Relaxed structures from a DFT study of Sn on Si's site at the Si core of the basal 30° Shockley partial in SiC (P63mc)

They can include metastable forms and reference structures, such as a clean host or a free molecule. Learned potentials proposed many of the starting structures, and made any amorphous part.

The defect in the perfect supercell (C448Si447Sn, charge -2), relaxed in r2SCAN:
896
Lattice="18.6574 -20.1532 -1.5388 18.6574 20.1532 1.5388 0 0 12.3107" pbc="T T T"
Sn 18.657 -20.149 -1.536
Si 17.758 -17.586 0.017
C 17.758 -15.703 0.011
Si 15.983 -15.1 0.001
Si 21.328 -15.1 0
C 15.987 -13.215 0
C 21.326 -13.215 0.003
Si 14.212 -12.59 0
Si 19.547 -12.588 0.001
Si 24.878 -12.595 0
C 14.216 -10.697 0.003
C 19.549 -10.695 0.003
C 24.879 -10.7 0.003
Si 10.663 -10.077 0.002
Si 15.993 -10.073 0.003
Si 21.326 -10.073 0.003
Si 26.655 -10.077 0.003
C 10.663 -8.189 0
C 15.993 -8.186 0
C 21.324 -8.186 0.001
C 26.654 -8.189 0
Si 7.11 -7.561 -0.001
Si 12.439 -7.557 0
Si 17.77 -7.555 0
Si 23.1 -7.556 0
Si 28.43 -7.559 0
C 7.11 -5.666 -0.004
C 12.438 -5.663 -0.003
C 17.768 -5.661 -0.003
C 23.098 -5.662 -0.003
C 28.427 -5.664 -0.003
Si 5.334 -5.044 -0.004
Si 10.662 -5.04 -0.003
Si 15.992 -5.038 -0.003
Si 21.321 -5.038 -0.003
Si 26.651 -5.039 -0.003
Si 31.98 -5.042 -0.003
C 5.337 -3.155 -0.001
C 10.665 -3.151 -0.001
C 26.651 -3.151 0
C 31.979 -3.152 0
C 15.993 -3.15 0
C 21.322 -3.15 0
Si 3.558 -2.53 0
Si 8.889 -2.52 0
Si 14.217 -2.519 0
Si 19.546 -2.519 0
Si 24.875 -2.519 0
Si 30.202 -2.52 0
C 35.346 -0.693 0.003
C 3.558 -0.631 0.003
C 8.892 -0.626 0.003
C 14.219 -0.625 0.003
C 19.548 -0.625 0.003
C 24.875 -0.625 0.003
C 30.198 -0.626 0.003
Si 5.338 -0.003 0.002
Si 10.667 -0.001 0.002
Si 15.995 -0.001 0.002
Si 21.324 0 0.003
Si 26.651 -0.001 0.002
Si 31.972 -0.003 0.002
C 18.658 -18.264 1.537
Si 20.436 -17.631 1.539
C 15.098 -15.737 1.536
C 20.432 -15.733 1.534
Si 18.656 -15.099 1.542
C 13.325 -13.225 1.539
C 18.659 -13.215 1.542
C 23.989 -13.225 1.539
Si 16.88 -12.589 1.54
Si 22.214 -12.59 1.541
C 11.552 -10.701 1.542
C 16.883 -10.696 1.542
C 22.214 -10.696 1.543
Si 13.328 -10.075 1.542
Si 18.66 -10.073 1.542
Si 23.991 -10.075 1.542
C 7.998 -8.191 1.539
C 13.328 -8.187 1.539
C 18.658 -8.185 1.54
C 23.989 -8.187 1.539
C 29.318 -8.19 1.539
Si 9.775 -7.559 1.539
Si 15.104 -7.556 1.539
Si 20.435 -7.555 1.539
Si 25.765 -7.558 1.539
C 9.774 -5.664 1.535
C 15.103 -5.662 1.536
C 20.433 -5.661 1.535
C 25.762 -5.663 1.535
C 31.092 -5.666 1.536
Si 7.998 -5.041 1.536
Si 13.327 -5.038 1.536
Si 18.656 -5.037 1.536
Si 23.986 -5.039 1.536
Si 29.315 -5.041 1.536
C 8.001 -3.152 1.538
C 13.329 -3.15 1.538
C 23.987 -3.15 1.538
C 29.315 -3.152 1.539
C 18.658 -3.149 1.538
Si 6.225 -2.522 1.539
Si 11.553 -2.519 1.539
Si 16.882 -2.519 1.539
Si 22.211 -2.519 1.539
Si 27.539 -2.52 1.539
Si 32.862 -2.524 1.545
C 6.229 -0.627 1.542
C 11.556 -0.625 1.542
C 16.884 -0.625 1.542
C 22.212 -0.625 1.542
C 27.538 -0.626 1.542
Si 8.004 -0.001 1.541
Si 13.331 -0.001 1.541
Si 18.66 0 1.541
Si 23.988 -0.001 1.541
Si 29.313 -0.001 1.543
C 2.667 1.889 1.539
C 8 1.887 1.539
C 13.329 1.887 1.539
C 18.658 1.888 1.539
C 23.987 1.888 1.539
C 29.316 1.887 1.539
C 34.648 1.889 1.539
Si 4.447 2.52 1.54
Si 9.776 2.518 1.538
Si 15.105 2.518 1.538
Si 20.434 2.518 1.538
Si 25.764 2.518 1.538
Si 31.093 2.519 1.539
C 4.444 4.416 1.536
C 9.773 4.413 1.535
C 15.103 4.412 1.535
C 20.433 4.412 1.535
C 25.763 4.413 1.535
C 31.093 4.414 1.535
Si 7.996 5.038 1.536
Si 13.326 5.036 1.536
Si 18.656 5.036 1.536
Si 23.986 5.036 1.536
Si 29.316 5.037 1.536
C 7.997 6.926 1.538
C 13.327 6.925 1.538
C 18.658 6.924 1.538
C 23.988 6.925 1.538
C 29.318 6.926 1.539
Si 11.55 7.556 1.539
Si 16.881 7.555 1.539
Si 22.212 7.555 1.539
Si 27.542 7.557 1.539
C 16.883 9.449 1.542
C 22.214 9.449 1.542
C 11.551 9.45 1.542
C 27.544 9.451 1.542
Si 13.328 10.073 1.541
Si 18.66 10.073 1.541
Si 23.991 10.072 1.541
C 13.326 11.961 1.539
C 18.658 11.96 1.539
C 23.991 11.96 1.539
Si 15.102 12.59 1.538
Si 20.434 12.592 1.538
C 15.099 14.483 1.535
C 20.433 14.487 1.535
Si 18.656 15.118 1.536
C 18.657 17.023 1.538
Si 16.841 17.599 1.539
C 32.837 -0.628 1.558
Si 2.708 -0.007 1.571
Si 34.603 -0.007 1.559
C 0.989 -0.693 1.704
Si 17.769 -17.632 3.078
C 17.767 -15.736 3.075
Si 15.989 -15.113 3.075
Si 21.322 -15.113 3.074
C 15.992 -13.224 3.077
C 21.324 -13.224 3.078
Si 14.215 -12.594 3.078
Si 19.548 -12.589 3.08
Si 24.878 -12.595 3.078
C 14.217 -10.7 3.08
C 19.549 -10.696 3.082
C 24.879 -10.701 3.081
Si 10.663 -10.077 3.08
Si 15.994 -10.074 3.081
Si 21.326 -10.073 3.081
Si 26.655 -10.077 3.08
C 10.663 -8.189 3.078
C 15.993 -8.186 3.078
C 21.324 -8.185 3.078
C 26.653 -8.189 3.078
Si 7.11 -7.56 3.077
Si 12.439 -7.557 3.078
Si 17.769 -7.555 3.077
Si 23.1 -7.556 3.078
Si 28.43 -7.559 3.077
C 7.11 -5.666 3.074
C 12.439 -5.663 3.074
C 17.768 -5.661 3.074
C 23.098 -5.662 3.074
C 28.427 -5.664 3.074
Si 5.334 -5.043 3.075
Si 10.662 -5.04 3.075
Si 15.992 -5.038 3.075
Si 21.321 -5.038 3.075
Si 26.651 -5.039 3.075
Si 31.979 -5.044 3.077
C 5.34 -3.155 3.079
C 10.665 -3.151 3.077
C 26.651 -3.151 3.078
C 31.976 -3.156 3.081
C 15.993 -3.15 3.077
C 21.322 -3.15 3.077
Si 3.566 -2.524 3.081
Si 8.889 -2.52 3.078
Si 14.217 -2.519 3.078
Si 19.546 -2.518 3.078
Si 24.875 -2.519 3.078
Si 30.201 -2.521 3.08
C 3.592 -0.628 3.099
C 8.892 -0.626 3.08
C 14.22 -0.625 3.08
C 19.548 -0.624 3.08
C 24.875 -0.625 3.081
C 30.194 -0.626 3.086
C 35.54 -0.631 3.078
Si 0.01 -0.008 3.121
Si 5.354 -0.001 3.089
Si 10.668 -0.001 3.08
Si 15.995 -0.001 3.08
Si 21.324 0 3.08
Si 26.651 -0.001 3.081
Si 31.965 -0.001 3.09
C 5.338 1.888 3.079
C 10.665 1.887 3.078
C 15.994 1.888 3.078
C 21.323 1.888 3.078
C 26.652 1.888 3.078
C 31.979 1.888 3.08
Si 7.113 2.52 3.078
Si 12.441 2.518 3.077
Si 17.77 2.518 3.077
Si 23.099 2.518 3.077
Si 28.428 2.519 3.078
Si 33.756 2.52 3.078
C 7.109 4.414 3.075
C 12.438 4.413 3.074
C 17.768 4.412 3.074
C 23.098 4.413 3.074
C 28.427 4.413 3.074
Si 5.332 5.039 3.076
Si 10.662 5.037 3.075
Si 15.991 5.036 3.075
Si 21.321 5.036 3.075
Si 26.651 5.037 3.075
Si 31.98 5.039 3.075
C 10.662 6.925 3.077
C 15.992 6.924 3.077
C 21.323 6.924 3.077
C 26.653 6.925 3.077
Si 8.886 7.557 3.078
Si 14.216 7.556 3.078
Si 19.546 7.555 3.078
Si 24.877 7.556 3.078
Si 30.206 7.558 3.078
C 14.217 9.449 3.08
C 19.548 9.449 3.08
C 24.879 9.449 3.081
C 8.886 9.451 3.081
Si 10.663 10.075 3.08
Si 15.994 10.073 3.08
Si 21.325 10.073 3.08
Si 26.656 10.075 3.08
C 15.992 11.961 3.078
C 21.325 11.961 3.077
Si 12.437 12.592 3.078
Si 17.769 12.591 3.076
Si 23.103 12.589 3.077
C 17.766 14.487 3.074
C 23.105 14.481 3.074
Si 15.985 15.1 3.079
Si 21.329 15.101 3.076
C 15.979 16.982 3.088
C 21.339 16.982 3.08
Si 19.566 17.6 3.11
C 18.657 -18.264 4.616
Si 20.435 -17.634 4.616
C 15.1 -15.739 4.613
C 20.433 -15.738 4.613
Si 18.657 -15.113 4.613
C 13.326 -13.226 4.616
C 18.658 -13.223 4.616
C 23.989 -13.226 4.616
Si 16.881 -12.593 4.617
Si 22.213 -12.593 4.617
C 11.552 -10.701 4.619
C 16.883 -10.698 4.619
C 22.214 -10.699 4.619
Si 13.329 -10.076 4.619
Si 18.66 -10.072 4.619
Si 23.991 -10.076 4.619
C 7.998 -8.19 4.617
C 13.328 -8.188 4.617
C 18.658 -8.185 4.617
C 23.988 -8.188 4.617
C 29.318 -8.191 4.617
Si 9.775 -7.559 4.616
Si 15.104 -7.556 4.616
Si 20.435 -7.555 4.616
Si 25.765 -7.558 4.616
C 9.774 -5.664 4.613
C 15.103 -5.662 4.613
C 20.433 -5.661 4.613
C 25.762 -5.663 4.613
C 31.09 -5.667 4.614
Si 7.998 -5.041 4.614
Si 13.327 -5.039 4.614
Si 18.656 -5.037 4.614
Si 23.986 -5.038 4.614
Si 29.314 -5.041 4.614
C 8.002 -3.153 4.616
C 13.329 -3.15 4.616
C 23.986 -3.15 4.616
C 29.313 -3.153 4.618
C 18.658 -3.149 4.616
Si 6.228 -2.521 4.618
Si 11.554 -2.519 4.616
Si 16.882 -2.519 4.617
Si 22.21 -2.519 4.617
Si 27.538 -2.52 4.618
Si 32.869 -2.523 4.618
C 0.895 -0.628 4.644
C 6.238 -0.627 4.624
C 11.557 -0.625 4.619
C 16.883 -0.625 4.619
C 22.211 -0.625 4.619
C 27.536 -0.626 4.621
C 32.869 -0.627 4.62
Si 2.675 -0.003 4.624
Si 8.009 -0.001 4.621
Si 13.332 -0.001 4.619
Si 18.659 0 4.619
Si 23.987 -0.001 4.619
Si 29.311 -0.001 4.622
Si 34.647 -0.003 4.619
C 2.668 1.887 4.616
C 8.002 1.888 4.617
C 13.33 1.887 4.616
C 18.658 1.888 4.617
C 23.987 1.888 4.617
C 29.315 1.888 4.618
C 34.648 1.888 4.616
Si 4.446 2.518 4.616
Si 9.777 2.519 4.616
Si 15.105 2.518 4.616
Si 20.434 2.518 4.616
Si 25.763 2.518 4.616
Si 31.092 2.52 4.617
C 4.442 4.414 4.613
C 9.774 4.413 4.613
C 15.103 4.412 4.613
C 20.433 4.412 4.613
C 25.762 4.413 4.613
C 31.091 4.415 4.614
Si 7.997 5.038 4.614
Si 13.326 5.036 4.613
Si 18.656 5.036 4.613
Si 23.986 5.037 4.613
Si 29.315 5.038 4.614
C 7.997 6.926 4.616
C 13.327 6.925 4.616
C 18.658 6.924 4.616
C 23.988 6.925 4.616
C 29.318 6.926 4.616
Si 11.55 7.556 4.617
Si 16.881 7.555 4.617
Si 22.212 7.555 4.616
Si 27.542 7.557 4.617
C 11.551 9.45 4.619
C 16.883 9.448 4.619
C 22.214 9.449 4.619
C 27.544 9.451 4.62
Si 13.328 10.073 4.619
Si 18.659 10.072 4.619
Si 23.991 10.073 4.619
C 13.325 11.96 4.617
C 18.658 11.96 4.617
C 23.991 11.961 4.617
Si 15.102 12.588 4.618
Si 20.436 12.59 4.617
C 15.097 14.48 4.617
C 20.434 14.483 4.614
Si 18.653 15.1 4.619
C 18.653 16.981 4.628
Si 16.879 17.623 4.617
Si 17.768 -17.632 6.154
C 17.767 -15.736 6.151
Si 15.989 -15.113 6.152
Si 21.322 -15.113 6.152
C 15.992 -13.224 6.155
C 21.324 -13.224 6.154
Si 14.215 -12.594 6.156
Si 19.548 -12.589 6.154
Si 24.878 -12.595 6.155
C 14.217 -10.7 6.158
C 19.549 -10.696 6.157
C 24.879 -10.701 6.158
Si 10.663 -10.077 6.158
Si 15.994 -10.074 6.157
Si 21.326 -10.073 6.157
Si 26.655 -10.077 6.158
C 10.663 -8.189 6.155
C 15.993 -8.186 6.155
C 21.324 -8.185 6.155
C 26.653 -8.189 6.156
Si 7.109 -7.56 6.155
Si 12.44 -7.558 6.155
Si 17.769 -7.555 6.155
Si 23.1 -7.556 6.155
Si 28.429 -7.56 6.155
C 7.109 -5.665 6.151
C 12.439 -5.663 6.152
C 17.768 -5.661 6.152
C 23.098 -5.662 6.152
C 28.426 -5.665 6.152
Si 5.332 -5.041 6.152
Si 10.663 -5.04 6.152
Si 15.992 -5.038 6.152
Si 21.321 -5.038 6.152
Si 26.65 -5.04 6.152
Si 31.979 -5.043 6.152
C 5.336 -3.152 6.155
C 10.666 -3.151 6.155
C 26.649 -3.152 6.155
C 31.979 -3.154 6.155
C 15.993 -3.15 6.155
C 21.322 -3.15 6.155
Si 3.559 -2.521 6.155
Si 8.891 -2.52 6.155
Si 14.217 -2.519 6.155
Si 19.546 -2.519 6.155
Si 24.874 -2.519 6.155
Si 30.203 -2.521 6.156
C 3.567 -0.627 6.158
C 8.898 -0.626 6.158
C 14.22 -0.625 6.158
C 19.548 -0.625 6.158
C 24.874 -0.625 6.158
C 30.204 -0.626 6.158
C 35.538 -0.627 6.158
Si 0.002 -0.001 6.157
Si 5.343 -0.002 6.158
Si 10.671 -0.001 6.158
Si 15.995 -0.001 6.158
Si 21.323 -0.001 6.158
Si 26.649 -0.001 6.158
Si 31.981 -0.002 6.158
C 5.335 1.887 6.155
C 10.666 1.888 6.155
C 15.994 1.888 6.155
C 21.323 1.888 6.156
C 26.651 1.888 6.156
C 31.982 1.888 6.155
Si 7.112 2.519 6.155
Si 12.441 2.518 6.155
Si 17.77 2.518 6.155
Si 23.099 2.518 6.155
Si 28.427 2.519 6.155
Si 33.759 2.518 6.155
C 7.108 4.414 6.152
C 12.438 4.413 6.152
C 17.768 4.412 6.152
C 23.098 4.412 6.152
C 28.426 4.414 6.152
Si 5.331 5.038 6.152
Si 10.662 5.037 6.152
Si 15.991 5.036 6.152
Si 21.321 5.036 6.152
Si 26.65 5.037 6.152
Si 31.981 5.039 6.152
C 10.662 6.925 6.155
C 15.992 6.924 6.155
C 21.323 6.924 6.155
C 26.653 6.925 6.155
Si 8.886 7.557 6.155
Si 14.216 7.555 6.155
Si 19.547 7.555 6.155
Si 24.877 7.556 6.155
Si 30.207 7.558 6.155
C 14.217 9.449 6.158
C 19.549 9.448 6.158
C 24.879 9.45 6.158
C 8.887 9.451 6.158
Si 10.663 10.075 6.158
Si 15.993 10.071 6.158
Si 21.325 10.073 6.158
Si 26.656 10.075 6.158
C 15.991 11.958 6.156
C 21.325 11.96 6.156
Si 12.437 12.592 6.155
Si 17.768 12.587 6.156
Si 23.101 12.592 6.155
C 17.763 14.479 6.154
C 23.1 14.487 6.152
Si 15.988 15.108 6.154
Si 21.323 15.11 6.152
C 15.988 16.997 6.156
C 21.325 17 6.155
Si 19.546 17.628 6.161
C 18.658 -18.264 7.696
Si 20.436 -17.631 7.693
C 15.098 -15.737 7.69
C 20.432 -15.734 7.692
Si 18.656 -15.1 7.685
C 13.325 -13.225 7.694
C 18.659 -13.215 7.69
C 23.989 -13.225 7.693
Si 16.88 -12.589 7.694
Si 22.214 -12.59 7.692
C 11.552 -10.701 7.697
C 16.883 -10.696 7.697
C 22.214 -10.696 7.696
Si 13.328 -10.075 7.696
Si 18.66 -10.073 7.696
Si 23.991 -10.075 7.696
C 7.998 -8.19 7.694
C 13.328 -8.187 7.694
C 18.658 -8.185 7.694
C 23.989 -8.187 7.694
C 29.318 -8.191 7.694
Si 9.775 -7.559 7.693
Si 15.104 -7.556 7.694
Si 20.435 -7.555 7.694
Si 25.765 -7.558 7.694
C 9.774 -5.664 7.69
C 15.103 -5.662 7.691
C 20.433 -5.661 7.691
C 25.762 -5.663 7.691
C 31.09 -5.667 7.69
Si 7.998 -5.041 7.69
Si 13.327 -5.039 7.691
Si 18.656 -5.037 7.691
Si 23.986 -5.038 7.691
Si 29.314 -5.041 7.691
C 8.002 -3.153 7.693
C 13.329 -3.15 7.694
C 23.986 -3.15 7.694
C 29.313 -3.153 7.693
C 18.658 -3.149 7.694
Si 6.228 -2.521 7.693
Si 11.554 -2.519 7.694
Si 16.882 -2.519 7.694
Si 22.21 -2.519 7.694
Si 27.538 -2.52 7.694
Si 32.869 -2.523 7.693
C 0.895 -0.628 7.672
C 6.238 -0.627 7.692
C 11.557 -0.625 7.698
C 16.884 -0.625 7.697
C 22.211 -0.625 7.697
C 27.536 -0.626 7.695
C 32.869 -0.627 7.696
Si 2.675 -0.003 7.691
Si 8.009 -0.001 7.694
Si 13.332 -0.001 7.697
Si 18.659 0 7.697
Si 23.987 -0.001 7.697
Si 29.311 -0.001 7.694
Si 34.647 -0.003 7.696
C 2.668 1.887 7.694
C 8.002 1.888 7.694
C 13.33 1.887 7.694
C 18.658 1.888 7.694
C 23.987 1.888 7.694
C 29.315 1.888 7.693
C 34.648 1.888 7.695
Si 4.446 2.518 7.693
Si 9.777 2.519 7.693
Si 15.105 2.518 7.694
Si 20.434 2.518 7.694
Si 25.763 2.518 7.694
Si 31.092 2.52 7.692
C 4.442 4.414 7.69
C 9.774 4.413 7.69
C 15.103 4.412 7.691
C 20.433 4.412 7.691
C 25.762 4.413 7.691
C 31.091 4.414 7.69
Si 7.997 5.038 7.69
Si 13.326 5.036 7.691
Si 18.656 5.036 7.691
Si 23.986 5.036 7.691
Si 29.315 5.038 7.691
C 7.997 6.926 7.694
C 13.327 6.924 7.694
C 18.658 6.924 7.694
C 23.988 6.925 7.694
C 29.318 6.926 7.694
Si 11.55 7.556 7.694
Si 16.881 7.554 7.694
Si 22.212 7.555 7.694
Si 27.542 7.557 7.694
C 11.551 9.45 7.697
C 16.883 9.447 7.697
C 22.214 9.449 7.697
C 27.544 9.451 7.697
Si 13.328 10.073 7.697
Si 18.66 10.071 7.697
Si 23.991 10.074 7.697
C 13.326 11.961 7.694
C 18.659 11.958 7.694
C 23.99 11.962 7.694
Si 15.102 12.59 7.694
Si 20.435 12.591 7.694
C 15.098 14.485 7.691
C 20.433 14.486 7.69
Si 18.654 15.106 7.691
C 18.655 16.994 7.694
Si 16.879 17.63 7.694
Si 17.758 -17.586 9.216
C 17.758 -15.704 9.215
Si 15.983 -15.1 9.227
Si 21.328 -15.1 9.226
C 15.987 -13.215 9.232
C 21.326 -13.215 9.229
Si 14.212 -12.59 9.233
Si 19.547 -12.588 9.232
Si 24.878 -12.595 9.233
C 14.216 -10.697 9.236
C 19.549 -10.695 9.236
C 24.879 -10.7 9.236
Si 10.663 -10.077 9.235
Si 15.993 -10.073 9.235
Si 21.326 -10.073 9.235
Si 26.655 -10.077 9.236
C 10.663 -8.189 9.233
C 15.993 -8.186 9.233
C 21.324 -8.186 9.233
C 26.653 -8.189 9.233
Si 7.11 -7.56 9.232
Si 12.439 -7.557 9.232
Si 17.77 -7.555 9.233
Si 23.1 -7.556 9.233
Si 28.43 -7.559 9.233
C 7.11 -5.666 9.229
C 12.439 -5.663 9.229
C 17.768 -5.661 9.23
C 23.098 -5.662 9.23
C 28.427 -5.664 9.23
Si 5.334 -5.044 9.229
Si 10.662 -5.04 9.23
Si 15.992 -5.038 9.23
Si 21.321 -5.038 9.23
Si 26.651 -5.039 9.23
Si 31.979 -5.044 9.228
C 5.34 -3.155 9.231
C 10.665 -3.151 9.232
C 26.651 -3.151 9.232
C 31.976 -3.156 9.229
C 15.993 -3.15 9.233
C 21.322 -3.15 9.233
Si 3.566 -2.524 9.229
Si 8.889 -2.52 9.233
Si 14.217 -2.519 9.233
Si 19.546 -2.519 9.233
Si 24.875 -2.519 9.233
Si 30.201 -2.521 9.231
C 3.592 -0.628 9.217
C 8.892 -0.626 9.236
C 14.22 -0.625 9.236
C 19.548 -0.625 9.236
C 24.875 -0.625 9.236
C 30.194 -0.626 9.23
C 35.539 -0.631 9.238
Si 0.01 -0.008 9.194
Si 5.354 -0.001 9.226
Si 10.668 -0.001 9.236
Si 15.995 -0.001 9.236
Si 21.324 0 9.236
Si 26.651 -0.001 9.235
Si 31.965 -0.001 9.226
C 5.338 1.888 9.232
C 10.665 1.887 9.233
C 15.994 1.887 9.233
C 21.323 1.888 9.233
C 26.652 1.888 9.233
C 31.979 1.888 9.231
Si 7.113 2.52 9.232
Si 12.441 2.518 9.233
Si 17.77 2.518 9.233
Si 23.099 2.518 9.233
Si 28.428 2.519 9.232
Si 33.756 2.52 9.232
C 7.109 4.414 9.229
C 12.438 4.413 9.229
C 17.768 4.412 9.229
C 23.098 4.412 9.229
C 28.427 4.413 9.229
Si 5.332 5.039 9.229
Si 10.662 5.037 9.23
Si 15.991 5.036 9.23
Si 21.321 5.036 9.23
Si 26.651 5.037 9.23
Si 31.98 5.039 9.229
C 10.662 6.925 9.233
C 15.992 6.924 9.233
C 21.323 6.924 9.232
C 26.653 6.925 9.232
Si 8.886 7.557 9.233
Si 14.216 7.555 9.233
Si 19.547 7.555 9.233
Si 24.877 7.556 9.233
Si 30.206 7.558 9.233
C 14.217 9.449 9.236
C 19.549 9.448 9.236
C 24.879 9.45 9.235
C 8.886 9.451 9.236
Si 10.663 10.075 9.236
Si 15.993 10.071 9.235
Si 21.325 10.073 9.235
Si 26.656 10.075 9.235
C 15.991 11.958 9.232
C 21.325 11.96 9.232
Si 12.437 12.592 9.232
Si 17.768 12.587 9.231
Si 23.101 12.592 9.232
C 17.764 14.479 9.226
C 23.1 14.487 9.229
Si 15.988 15.108 9.229
Si 21.323 15.11 9.229
C 15.988 16.997 9.231
C 21.325 17 9.232
Si 19.546 17.628 9.227
C 0.988 -0.692 10.612
Si 2.707 -0.007 10.745
C 18.658 -18.059 10.771
Si 20.455 -17.587 10.771
C 15.102 -15.734 10.768
C 20.45 -15.704 10.768
Si 18.656 -15.105 10.769
C 13.325 -13.224 10.772
C 18.658 -13.217 10.772
C 23.989 -13.225 10.771
Si 16.879 -12.588 10.772
Si 22.213 -12.59 10.772
C 11.551 -10.701 10.775
C 16.882 -10.695 10.775
C 22.214 -10.697 10.775
Si 13.327 -10.074 10.774
Si 18.659 -10.072 10.774
Si 23.991 -10.075 10.774
C 7.998 -8.191 10.772
C 13.328 -8.186 10.772
C 18.658 -8.185 10.772
C 23.989 -8.187 10.772
C 29.318 -8.19 10.772
Si 9.775 -7.559 10.771
Si 15.104 -7.556 10.772
Si 20.435 -7.555 10.772
Si 25.765 -7.558 10.772
C 9.774 -5.664 10.768
C 15.103 -5.662 10.768
C 20.433 -5.661 10.768
C 25.762 -5.663 10.768
C 31.092 -5.666 10.768
Si 7.998 -5.041 10.768
Si 13.327 -5.038 10.769
Si 18.656 -5.038 10.769
Si 23.986 -5.039 10.769
Si 29.315 -5.041 10.769
C 8.001 -3.152 10.771
C 13.329 -3.15 10.771
C 23.987 -3.15 10.772
C 29.315 -3.152 10.771
C 18.658 -3.15 10.772
Si 6.225 -2.522 10.771
Si 11.553 -2.519 10.772
Si 16.882 -2.519 10.772
Si 22.211 -2.519 10.772
Si 27.539 -2.52 10.772
Si 32.861 -2.524 10.767
C 6.229 -0.627 10.774
C 11.556 -0.625 10.775
C 16.884 -0.625 10.775
C 22.212 -0.625 10.775
C 27.538 -0.626 10.774
C 32.837 -0.628 10.758
Si 8.004 -0.001 10.775
Si 13.331 -0.001 10.774
Si 18.66 0 10.774
Si 23.988 -0.001 10.774
Si 29.313 -0.001 10.773
Si 34.602 -0.007 10.757
C 2.667 1.889 10.772
C 8 1.887 10.772
C 13.329 1.887 10.772
C 18.658 1.888 10.772
C 23.987 1.888 10.772
C 29.316 1.887 10.772
C 34.648 1.889 10.772
Si 4.447 2.52 10.769
Si 9.776 2.518 10.771
Si 15.105 2.518 10.771
Si 20.434 2.518 10.771
Si 25.764 2.518 10.771
Si 31.093 2.519 10.771
C 4.444 4.416 10.767
C 9.773 4.413 10.768
C 15.103 4.412 10.768
C 20.433 4.412 10.768
C 25.762 4.413 10.768
C 31.092 4.414 10.768
Si 7.996 5.038 10.769
Si 13.326 5.036 10.769
Si 18.656 5.036 10.769
Si 23.986 5.036 10.769
Si 29.316 5.037 10.769
C 7.997 6.926 10.771
C 13.327 6.924 10.771
C 18.658 6.924 10.771
C 23.988 6.925 10.771
C 29.318 6.926 10.771
Si 11.55 7.556 10.772
Si 16.881 7.555 10.772
Si 22.212 7.555 10.772
Si 27.542 7.557 10.772
C 11.551 9.45 10.775
C 16.883 9.448 10.775
C 22.214 9.449 10.774
C 27.544 9.451 10.774
Si 13.328 10.073 10.774
Si 18.659 10.072 10.774
Si 23.991 10.073 10.774
C 13.325 11.961 10.772
C 18.658 11.96 10.772
C 23.991 11.961 10.771
Si 15.102 12.588 10.77
Si 20.436 12.59 10.77
C 15.097 14.481 10.764
C 20.434 14.483 10.767
Si 18.653 15.1 10.763
C 18.653 16.982 10.759
Si 16.879 17.623 10.771
C 5.334 1.887 12.311
C 10.665 1.887 12.311
C 15.994 1.887 12.311
C 21.323 1.888 12.311
C 26.652 1.887 12.311
C 31.981 1.887 12.311
Si 7.111 2.518 12.31
Si 12.441 2.518 12.31
Si 17.77 2.518 12.31
Si 23.099 2.518 12.31
Si 28.428 2.518 12.31
Si 33.758 2.522 12.31
C 7.108 4.413 12.307
C 12.438 4.413 12.307
C 17.768 4.412 12.307
C 23.098 4.412 12.307
C 28.427 4.413 12.307
Si 5.332 5.039 12.307
Si 10.661 5.037 12.308
Si 15.991 5.036 12.308
Si 21.321 5.036 12.307
Si 26.651 5.037 12.308
Si 31.981 5.04 12.308
C 10.662 6.925 12.31
C 15.992 6.924 12.31
C 21.323 6.924 12.31
C 26.653 6.925 12.31
Si 8.885 7.557 12.311
Si 14.216 7.556 12.311
Si 19.546 7.555 12.311
Si 24.877 7.556 12.31
Si 30.206 7.558 12.311
C 14.217 9.449 12.313
C 19.548 9.449 12.313
C 24.88 9.449 12.313
C 8.886 9.451 12.314
Si 10.663 10.075 12.313
Si 15.994 10.073 12.313
Si 21.325 10.073 12.313
Si 26.656 10.075 12.313
C 15.992 11.961 12.31
C 21.325 11.961 12.311
Si 12.437 12.592 12.31
Si 17.769 12.591 12.311
Si 23.103 12.589 12.31
C 17.766 14.487 12.307
C 23.105 14.481 12.306
Si 15.985 15.101 12.303
Si 21.329 15.101 12.306
C 15.979 16.982 12.3
C 21.339 16.982 12.307
Si 19.566 17.601 12.279
